Relaxed surfaces of Y6WO12 (R-3)

Miller indices refer to the conventional cell with roughly a = 9.7 Å, c = 9.3 Å. A slab's termination, or an adsorbate's site, needn't be the most stable one. Unless it was free, the lattice is the bulk crystal's, which may come from another functional.

A (21-31) slab (48 O, 4 W and 24 Y atoms), relaxed in r2SCAN:
76
Lattice="6.4365 0 0 2.9015 13.1843 0 0 0 26.654" pbc="T T F"
O 6.449 7.687 7.696
O 3.101 9.382 7.858
O 6.132 11.537 7.953
O 3.071 5.907 8.083
O 0.439 0.315 8.299
O 2.802 1.648 8.438
Y 4.406 7.667 8.447
Y 7.331 9.619 8.438
Y 7.39 13.117 8.675
Y 3.945 4.085 8.846
Y 4.099 11.08 8.805
O 1.436 3.752 8.941
Y 7.501 6.167 8.858
W 1.068 1.911 9.032
O 5.593 2.375 9.138
O 5.428 5.663 9.422
O 8.351 11.308 9.525
O 5.293 9.356 9.674
O 8.066 8.063 10.055
O 4.169 0.163 10.796
O 1.229 1.633 10.807
O 3.935 3.938 10.976
O 4.111 11.543 11.069
O 1.369 5.774 11.327
O 3.753 7.177 11.53
Y 5.106 2.014 11.562
Y 5.458 5.632 11.651
Y 8.39 11.632 11.706
W 1.983 7.625 11.84
Y 4.953 9.589 11.835
Y 2.019 3.637 11.991
Y 5.204 13.103 12.125
O 6.467 7.854 12.282
O 2.491 9.394 12.263
O 6.294 3.607 12.496
O 6.397 11.242 12.564
O 3.262 1.895 12.786
O 6.264 0.38 12.875
O 2.107 7.205 13.779
O 5.109 5.689 13.868
O 4.875 9.527 14.09
O 2.077 3.978 14.158
O 8.781 11.375 14.391
O 4.805 12.915 14.372
Y 6.068 7.666 14.529
Y 6.352 3.948 14.664
Y 6.32 11.18 14.819
W 9.289 13.144 14.814
Y 2.882 9.137 14.948
Y 2.913 1.952 15.003
O 4.618 0.408 15.124
Y 3.265 5.57 15.092
O 0.565 1.811 15.327
O 7.161 9.226 15.586
O 4.435 3.647 15.678
O 7.142 5.952 15.847
O 4.202 7.422 15.858
O 3.206 12.706 16.599
O 5.979 11.413 16.98
O 2.921 9.461 17.129
O 2.943 1.922 17.232
O 2.778 5.21 17.516
W 7.303 5.674 17.622
O 6.935 3.832 17.713
Y 0.869 1.417 17.796
Y 4.426 3.5 17.808
Y 7.173 9.689 17.849
Y 3.882 7.652 17.979
O 5.569 5.937 18.216
Y 3.941 11.15 18.216
Y 6.866 13.102 18.207
O 7.931 7.269 18.355
O 5.3 1.678 18.571
O 5.14 9.232 18.701
O 8.171 11.387 18.796
O 4.824 13.082 18.958

A (0001) slab (48 O, 4 W and 24 Y atoms), relaxed in r2SCAN:
76
Lattice="9.7626 0 0 4.8813 8.4546 0 0 0 26.718" pbc="T T F"
O 1.624 0.376 7.762
O 8.625 1.219 7.762
O 4.395 6.86 7.762
O 10.979 4.092 8.089
O 7.817 5.355 8.089
O 10.492 7.462 8.089
W 0 0 8.59
Y 8.941 3.509 8.555
Y 12.016 5.988 8.555
Y 8.331 7.412 8.555
Y 6.398 0.906 8.966
Y 2.467 2.461 8.966
Y 5.779 5.087 8.966
O 4.101 0.996 9.259
O 6.849 3.053 9.259
O 3.694 4.405 9.259
O 10.251 1.597 9.786
O 6.02 7.233 9.786
O 13.017 8.079 9.786
O 9.18 4.109 10.768
O 11.377 5.895 10.768
O 8.731 6.905 10.768
O 6.12 1.162 11.17
O 2.827 2.574 11.17
O 5.697 4.719 11.17
Y 4.024 0.697 11.562
Y 7.147 3.137 11.562
Y 3.472 4.621 11.562
W 9.763 5.636 11.851
Y 10.563 2.143 12.005
Y 6.337 6.69 12.005
Y 12.388 8.076 12.005
O 2.028 0.295 12.432
O 8.493 1.609 12.432
O 4.123 6.55 12.432
O 10.81 4.408 12.874
O 8.175 5.344 12.874
O 10.303 7.157 12.874
O 4.341 1.297 13.844
O 6.469 3.111 13.844
O 3.834 4.047 13.844
O 10.521 1.904 14.286
O 6.151 6.846 14.286
O 12.615 8.159 14.286
Y 2.256 0.379 14.713
Y 8.307 1.764 14.713
Y 4.081 6.312 14.713
W 4.881 2.818 14.867
Y 11.171 3.833 15.156
Y 7.496 5.318 15.156
Y 10.62 7.758 15.156
O 8.947 3.735 15.548
O 11.816 5.881 15.548
O 8.524 7.293 15.548
O 5.913 1.55 15.95
O 3.267 2.559 15.95
O 5.464 4.346 15.95
O 1.627 0.375 16.932
O 8.624 1.221 16.932
O 4.393 6.858 16.932
O 10.95 4.049 17.459
O 7.795 5.402 17.459
O 10.543 7.458 17.459
Y 8.865 3.367 17.752
Y 12.177 5.994 17.752
Y 8.246 7.549 17.752
W 0 0 18.128
Y 6.313 1.043 18.163
Y 2.628 2.466 18.163
Y 5.703 4.946 18.163
O 4.152 0.993 18.629
O 6.827 3.099 18.629
O 3.665 4.362 18.629
O 10.249 1.595 18.956
O 6.019 7.236 18.956
O 13.02 8.078 18.956

A (11-20) slab (36 O, 3 W and 18 Y atoms), relaxed in r2SCAN:
57
Lattice="6.4365 0 0 -1.9343 8.1649 0 0 0 29.6235" pbc="T T F"
Y 1.379 3.137 7.887
O 2.28 5.146 7.871
O 0.394 1.248 8.595
O 3.231 2.611 8.617
Y 4.247 4.596 8.776
O -1.338 6.678 8.877
O -0.013 4.191 9.054
Y 0.939 6.4 9.165
O 2.711 7.878 9.498
W 6.421 0.033 9.9
O 1.944 0.08 10.475
Y 3.507 1.763 10.691
O 4.329 3.966 10.791
O 5.835 1.483 11.097
O 1.267 5.627 11.103
Y 0.011 3.714 11.437
O 4.357 7.089 11.603
O 2.028 3.103 11.917
Y 3.197 5.091 12.272
Y 0.276 7.153 12.514
O 3.439 0.929 12.751
O -0.725 5.128 13.207
Y 5.453 0.294 13.333
O 2.218 6.551 13.566
O -0.373 2.577 13.75
O 1.13 0.096 14.047
Y 2.023 2.17 13.951
O 3.621 3.889 14.266
W -0.967 4.082 14.812
O 0.881 4.276 15.357
O 3.372 8.069 15.577
Y 2.479 5.995 15.672
O 4.875 5.588 15.874
O 2.284 1.614 16.058
Y -0.95 7.871 16.291
O 5.227 3.037 16.417
O 1.063 7.236 16.873
Y 4.226 1.012 17.109
Y 1.305 3.074 17.351
O 2.474 5.062 17.707
O 0.146 1.076 18.021
Y 4.492 4.451 18.187
O 3.236 2.538 18.52
O -1.333 6.682 18.526
O 0.173 4.199 18.833
Y 0.995 6.401 18.933
O 2.558 8.085 19.149
W -1.918 8.132 19.723
O 1.791 0.286 20.126
Y 3.563 1.764 20.459
O 4.515 3.974 20.57
O 5.84 1.487 20.746
Y 0.256 3.569 20.847
O 1.271 5.554 21.006
O 4.108 6.917 21.029
Y 3.123 5.028 21.736
O 2.222 3.019 21.752

A (10-10) slab (48 O, 4 W and 24 Y atoms), relaxed in r2SCAN:
76
Lattice="9.3239 0 0 0 9.7626 0 0 0 26.3072" pbc="T T F"
O 6.553 0.993 7.55
O 3.602 3.342 7.813
Y 5.683 3.271 7.896
O 0.805 5.369 7.935
O 5.282 5.473 7.932
Y 3.06 5.479 8.349
Y 0.256 7.358 8.59
O 2.414 7.538 8.64
O 7.346 8.308 8.608
W 6.349 0.058 9.075
O 0.766 2.02 9.223
O 5.171 1.629 9.548
Y 2.907 2.323 9.543
Y 9.22 4.029 9.481
O 6.889 3.987 9.562
Y 6.311 6.29 9.674
O 5.084 8.696 9.859
O 8.598 6.122 10.094
O 2.081 4.35 10.237
O 7.36 0.564 10.503
O 0.617 8.498 10.515
O 4.142 5.934 10.554
Y 2.888 8.246 10.637
O 2.523 0.679 10.886
Y 0.296 0.866 11.014
Y 6.407 2.661 11.357
O 8.672 2.876 11.463
O 4.119 3.28 11.515
W 3.093 4.928 11.828
O 6.708 6.871 11.888
O 1.988 6.455 12.03
Y 9.04 7.127 12
Y 6.019 8.878 12.508
O 3.81 8.884 12.648
Y 3.38 1.366 12.813
O 5.653 1.221 12.923
O 2.029 3.848 12.998
O 8.287 9.161 12.991
O 1.079 1.034 13.309
O 4.145 5.483 13.316
O 6.779 3.661 13.384
Y 9.052 3.516 13.495
O 8.622 5.76 13.659
Y 6.413 5.766 13.799
Y 3.392 7.517 14.307
O 1.12 8.189 14.277
O 5.723 7.773 14.419
W 0.015 9.716 14.479
O 8.313 1.601 14.792
O 3.76 2.005 14.844
Y 6.025 2.22 14.95
Y 2.812 4.015 15.293
O 0.585 4.202 15.422
Y 0.22 6.398 15.67
O 5.072 4.318 15.804
O 2.491 6.146 15.792
O 8.29 8.71 15.754
O 1.027 0.531 16.07
O 3.834 8.522 16.213
O 7.348 5.948 16.448
Y 6.121 8.354 16.634
O 5.543 0.894 16.745
Y 3.212 0.853 16.826
Y 0.201 2.559 16.764
O 7.261 3.252 16.76
O 2.342 2.862 17.085
W 6.083 4.823 17.232
O 5.085 6.336 17.7
O 0.694 7.105 17.667
Y 2.852 7.286 17.717
Y 0.048 9.165 17.958
Y 6.749 1.611 18.411
O 7.149 9.171 18.375
O 2.303 9.275 18.373
O 8.83 1.539 18.495
O 5.879 3.889 18.757

A (01-12) slab (36 O, 3 W and 18 Y atoms), relaxed in r2SCAN:
57
Lattice="6.4365 0 0 0 9.7626 0 0 0 28.4356" pbc="T T F"
O 3.797 3.68 7.665
Y 3.662 5.574 8.508
O 1.405 5.995 8.717
Y 2.992 2.526 9.152
O 0.795 3.245 9.222
O 3.787 7.603 9.226
Y 1.869 8.284 9.945
O 5.438 5.366 9.989
O 2.11 0.753 10.112
W 0.835 4.916 10.128
O 6.243 9.137 10.205
O 2.805 4.464 10.332
Y 0.056 1.472 10.601
O 4.409 2.101 10.852
Y 5.056 7.561 11.042
O 1.093 6.476 11.273
O 0.352 3.821 11.706
O 3.119 8.538 11.755
Y 4.462 4.116 11.99
Y 3.044 0.889 12.234
O 4.172 6.18 12.623
O 0.708 1.065 12.721
O 3.026 2.871 13.207
O 6.226 8.18 13.163
Y 2.231 7.159 13.256
O 4.634 0.587 13.892
Y 1.004 3.424 13.92
O 5.319 4.119 14.104
W 0 0 14.218
O 1.118 5.644 14.332
Y 5.433 6.338 14.515
O 1.803 9.175 14.544
Y 4.206 2.603 15.179
O 3.41 6.891 15.228
O 0.211 1.583 15.273
O 5.728 8.698 15.715
O 2.264 3.582 15.813
Y 3.392 8.873 16.201
Y 1.975 5.647 16.445
O 3.318 1.224 16.68
O 6.085 5.941 16.729
O 5.343 3.286 17.162
Y 1.381 2.201 17.394
O 2.028 7.661 17.583
Y 6.38 8.291 17.834
O 3.631 5.299 18.103
O 0.193 0.625 18.231
W 5.601 4.847 18.308
O 4.326 9.009 18.323
O 0.998 4.396 18.447
Y 4.567 1.479 18.49
O 2.65 2.16 19.21
O 5.642 6.518 19.213
Y 3.444 7.236 19.284
O 5.032 3.767 19.718
Y 2.775 4.188 19.927
O 2.639 6.083 20.771

A (41-50) slab (72 O, 6 W and 36 Y atoms), relaxed in r2SCAN:
114
Lattice="9.3239 0 0 3.108 14.9125 0 0 0 26.9224" pbc="T T F"
O 3.759 2.114 7.491
O 9.617 10.873 7.69
Y 5.778 2.356 8.064
O 9.898 8.136 8.115
O 6.812 13.283 8.429
Y 2.739 3.819 8.537
O 9.844 3.881 8.539
Y 8.873 12.929 8.504
O 5.573 0.44 8.818
O 0.848 0.263 8.888
Y 3.044 0.424 8.883
W 9.351 9.615 8.981
Y 9.554 5.984 9.109
O 4.984 4.002 9.231
O 2.382 5.774 9.281
O 3.922 11.652 9.479
O 7.299 5.465 9.768
O 8.04 8.506 9.798
O 8.243 11.161 9.754
Y 9.507 2.107 9.914
O 7.155 2.668 9.895
O 2.49 2.285 10.019
Y 6.036 11.925 9.953
Y 3.031 13.514 10.218
O 3.888 8.066 10.32
O 9.979 13.418 10.272
Y 5.98 7.837 10.435
O 10.479 9.786 10.384
W 6.211 4.314 10.721
O 5.669 10.012 10.888
Y 3.428 10.079 10.941
Y 6.357 0.692 11
O 5.109 13.634 11.114
O 8.591 0.501 11.22
O 9.849 6.207 11.216
O 5.165 5.733 11.33
Y 2.865 6.437 11.295
O 4.159 0.177 11.582
O 5.228 2.895 11.736
Y 9.507 11.743 11.759
O 11.757 11.926 11.839
O 0.657 2.734 12.036
O 7.253 12.36 12.022
Y 9.077 8.078 12.135
Y 2.944 2.471 12.194
O 7.259 4.43 12.33
O 6.805 8.075 12.397
O 2.497 4.687 12.654
O 2.008 8.212 12.705
W 6.227 13.919 12.674
Y 9.564 4.683 12.949
O 8.727 10.043 12.993
Y 6.41 10.311 12.969
O 2.047 0.478 13.213
O 6.791 0.848 13.184
Y 9.084 1.136 13.264
O 4.109 9.818 13.276
O 5.215 12.551 13.646
Y 6.456 6.32 13.658
O 8.749 6.608 13.738
O 4.169 6.978 13.71
O 9.92 12.325 13.93
Y 5.976 2.773 13.974
Y 2.914 12.058 13.954
W 3.097 8.449 14.248
O 7.316 14.157 14.217
O 3.719 2.769 14.268
O 11.843 14.294 14.526
O 8.281 3.026 14.592
Y 3.272 4.986 14.729
Y 9.57 14.29 14.787
O 5.559 4.722 14.886
O 11.394 10.009 14.9
O 6.891 10.443 15.083
O 0.988 4.561 15.186
Y 9.141 10.626 15.163
O 2.057 7.279 15.34
Y 3.351 1.019 15.628
O 1.051 1.723 15.593
O 5.691 1.25 15.706
O 6.949 6.955 15.702
O 4.215 8.735 15.809
Y 9.182 6.764 15.922
Y 5.896 12.29 15.981
O 3.655 12.357 16.035
W 9.328 3.143 16.202
O 8.169 12.583 16.538
Y 3.344 14.532 16.488
O 5.436 14.303 16.602
Y 6.293 8.855 16.705
O 8.669 8.951 16.651
O 3.726 5.171 16.904
O 8.385 4.788 17.028
Y 6.032 5.349 17.008
Y 3.288 10.443 16.97
O 10.608 13.863 17.124
O 8.241 1.991 17.155
O 10.404 11.208 17.169
O 5.402 10.716 17.444
O 3.834 1.682 17.641
O 1.232 3.455 17.691
Y 5.986 1.473 17.813
W 9.297 12.754 17.941
Y 3.172 7.032 18.039
O 5.368 7.193 18.034
O 9.967 7.016 18.104
Y 3.477 3.638 18.386
O 5.696 3.575 18.383
Y 9.775 9.44 18.418
O 2.512 9.086 18.494
O 8.75 14.233 18.807
Y 9.762 5.101 18.859
O 9.031 11.496 19.232
O 2.457 5.342 19.432

A (23-52) slab (72 O, 6 W and 36 Y atoms), relaxed in r2SCAN:
114
Lattice="11.6934 0 0 -5.6723 12.2502 0 0 0 27.518" pbc="T T F"
O -1.87 7.101 7.673
O -1.939 11.066 8.356
Y -1.298 8.848 8.504
O 6.471 7.56 8.578
O 4.648 1.355 8.748
O 3.989 4.419 8.805
Y 8.327 6.371 8.974
Y 5.699 3.29 9.123
O 2.02 1.486 9.241
W 3.375 0.245 9.414
O 9.813 3.983 9.377
O 5.347 10.87 9.418
Y 4.667 6.596 9.46
O 3.099 8.225 9.481
O -2.922 8.38 9.809
Y 6.804 9.338 9.808
O 6.612 5.111 9.89
Y 2.197 3.967 10.053
O 1.754 11.725 10.145
Y 3.42 10.33 10.287
O -3.722 11.371 10.289
Y 0.102 0.456 10.375
O -0.261 8.643 10.401
O 0.376 5.353 10.452
O 0.106 2.772 10.944
Y 1.617 7.397 10.883
W -1.138 4.295 10.951
O 3.181 5.794 10.953
O 4.174 0.164 11.091
O 6.322 2.617 11.07
O -2.272 5.863 11.148
O 5.455 8.005 11.144
O 9.824 0.035 11.444
Y 0.284 10.666 11.391
Y 8.007 1.189 11.499
O 2.95 3.245 11.89
O 9.085 3.264 11.873
Y -2.191 8.056 11.863
O 2.051 9.442 11.881
Y 7.228 4.629 12.056
O -4.199 9.367 12.207
O 0.654 0.289 12.454
Y 4.773 2.051 12.622
Y -3.122 11.415 12.609
O -1.354 9.97 12.701
O 6.403 0.189 12.768
O 7.297 6.811 12.797
W 6.019 8.32 12.89
O -0.509 4.399 12.996
O 1.806 6.856 13.048
Y 1.169 2.511 13.122
Y 3.415 5.263 13.143
O 4.945 9.817 13.118
O 5.316 4.144 13.223
O 3.019 1.147 13.642
Y 4.774 12.084 13.596
O 4.587 7.276 13.68
O 8.52 1.316 13.838
O -1.606 7.446 13.876
Y 2.661 8.758 13.922
O 7.791 4.448 14.295
Y 9.692 3.329 14.376
Y 0.245 6.081 14.396
O 2.49 11.025 14.4
O -0.393 1.736 14.47
O 1.923 4.194 14.522
W 7.088 0.272 14.628
O 5.81 1.781 14.721
O 6.704 8.403 14.75
O -2.905 10.872 14.817
Y 8.334 6.542 14.896
Y -1.137 9.428 14.909
O 0.76 8.304 15.064
O -0.06 11.475 15.311
Y 5.878 3.963 15.462
O -1.536 5.347 15.628
O 4.022 5.328 15.645
O 5.384 11.4 15.637
Y 3.604 0.537 15.655
Y 5.1 7.403 16.019
O 3.282 8.557 16.074
Y -4.543 10.177 16.127
O 7.652 0.588 16.374
O 3.686 2.729 16.37
O 6.785 5.975 16.448
O -2.761 8.428 16.427
Y -0.204 1.195 16.635
O 9.926 2.798 16.565
W 2.551 4.297 16.567
O 1.307 5.82 16.574
O 1.037 3.239 17.066
Y 1.311 8.136 17.143
O -3.998 12.199 17.117
O -0.536 9.472 17.229
Y 4.015 10.512 17.231
O 5.681 9.118 17.373
Y -0.783 4.625 17.465
O 6.495 3.482 17.628
O 4.335 0.212 17.709
Y 0.631 11.504 17.71
O 10.007 0.368 18.037
Y 8.44 1.996 18.058
O 3.294 4.609 18.141
W -1.962 8.347 18.104
O 2.087 9.972 18.1
O -0.607 7.106 18.277
Y 7.408 5.302 18.395
Y 4.78 2.221 18.544
O 9.118 4.173 18.713
O -3.234 7.238 18.77
O 6.636 1.032 18.94
Y -2.961 11.995 19.014
O -2.32 9.776 19.162
O 3.283 1.491 19.845

A (5-2-31) slab (72 O, 6 W and 36 Y atoms), relaxed in r2SCAN:
114
Lattice="6.4365 0 0 1.6008 20.9878 0 0 0 27.7985" pbc="T T F"
Y 4.865 16.574 7.851
O 3.889 14.535 7.99
O 5.762 18.536 8.312
O 2.683 12.046 8.354
O 6.675 15.899 8.537
Y 2.741 6.978 8.655
O 4.721 6.26 8.943
O 3.542 8.871 8.914
Y 7.731 17.797 9.068
W 3.637 13.236 9.248
O 3.482 17.288 9.269
O 6.412 10.345 9.611
O 5.437 13.154 9.693
O 2.182 19.741 9.719
Y 1.412 3.356 9.762
Y 5.465 8.398 9.836
O 1.174 7.851 9.935
Y 4.443 19.46 9.893
O 0.336 1.46 9.966
Y 2.075 10.154 9.959
O 2.329 5.365 10.056
O 3.292 2.775 10.315
O 2.685 14.307 10.428
Y 6.847 14.754 10.465
O 6.229 20.753 10.568
Y 4.435 4.74 10.688
O 3.518 11.801 10.725
O 1.328 16.786 10.921
W 6.384 0.026 11.044
O 6.57 4.222 11.176
Y 5.734 11.498 11.393
Y 3.467 16.404 11.495
O 5.172 6.736 11.606
O 4.743 18.279 11.623
O 3.518 20.973 11.604
Y 1.032 6.375 11.689
O 4.858 9.364 11.86
O 5.451 15.64 11.91
O 1.352 10.606 12.08
Y 3.496 1.6 12.232
O 6.946 13.347 12.179
O 5.812 1.192 12.5
O 2.781 7.66 12.513
O 7.859 19.601 12.474
Y 2.524 12.523 12.591
O 4.352 3.711 12.691
Y 6.698 17.524 12.671
W 4.516 7.944 13.038
O 4.688 12.263 13.245
O 3.102 14.724 13.343
Y 3.787 19.457 13.345
Y 6.459 3.286 13.351
O 2.657 17.326 13.432
O 1.346 5.186 13.508
O 6.468 7.888 13.512
O 2.045 2.547 13.72
Y 5.525 14.272 13.742
O 3.425 0.288 14.078
Y 1.545 9.551 14.057
O 7.038 15.935 14.286
O 5.724 18.637 14.29
O 4.414 6.497 14.367
Y 7.047 20.537 14.447
Y 3.283 4.366 14.453
O 3.968 9.099 14.455
O 2.382 11.56 14.553
W 2.554 15.879 14.761
Y 6.809 6.299 15.127
O 2.718 20.112 15.108
Y 4.547 11.3 15.208
O 6.094 1.643 15.298
O 5.647 4.222 15.324
O 4.289 16.163 15.285
Y 1.973 1.235 15.567
O 6.561 10.476 15.62
O 5.718 13.217 15.719
O 1.619 8.183 15.889
O 2.212 14.459 15.938
Y 6.038 17.448 16.109
O 3.552 2.85 16.195
O 2.327 5.544 16.175
O 1.898 17.087 16.193
Y 3.603 7.419 16.304
Y 1.337 12.325 16.406
O 6.937 19.601 16.623
W 5.522 2.809 16.755
O 5.742 7.037 16.877
O 3.552 12.022 17.074
Y 2.635 19.083 17.111
O 0.841 3.07 17.231
Y 6.66 9.069 17.333
O 4.386 9.516 17.371
O 2.177 0.06 17.483
O 4.741 18.458 17.743
O 5.133 1.375 17.833
Y 4.995 13.669 17.84
Y 2.627 4.363 17.905
O 5.896 15.972 17.863
Y 1.605 15.425 17.963
Y 5.659 20.467 18.036
O 4.889 4.082 18.08
O 1.634 10.669 18.106
O 7.094 13.478 18.188
O 3.588 6.535 18.53
W 3.433 10.587 18.551
Y 5.775 6.026 18.73
O 3.528 14.952 18.884
O 2.349 17.563 18.856
Y 4.33 16.845 19.144
O 6.831 7.924 19.262
O 4.387 11.777 19.445
O 1.308 5.287 19.487
O 3.181 9.288 19.808
Y 2.205 7.249 19.947
